Relaxed crystal structures

Rb2CdSi4S10 (I-4), relaxed in r2SCAN+rVV10:
{"group": "I-4", "cell": {"a": 7.989, "c": 14.856}, "sites": [["Rb", "2b", 0, 0, 0.5], ["Rb", "2d", 0, 0.5, 0.75], ["Cd", "2c", 0, 0.5, 0.25], ["Si", "8g", 0.1066, 0.1854, 0.0819], ["S", "8g", 0.2332, 0.3541, 0.1625], ["S", "8g", 0.3017, 0.0832, -0.0007], ["S", "4e", 0, 0, 0.1682]]}

BaCdSi4S10 (I-4), relaxed in r2SCAN+rVV10:
{"group": "I-4", "cell": {"a": 7.723, "c": 15.442}, "sites": [["Ba", "2b", 0, 0, 0.5], ["Cd", "2c", 0, 0.5, 0.25], ["Si", "8g", 0.104, 0.19, 0.0818], ["S", "8g", 0.237, 0.3727, 0.1544], ["S", "8g", 0.3026, 0.0985, -0.003], ["S", "4e", 0, 0, 0.1667]]}
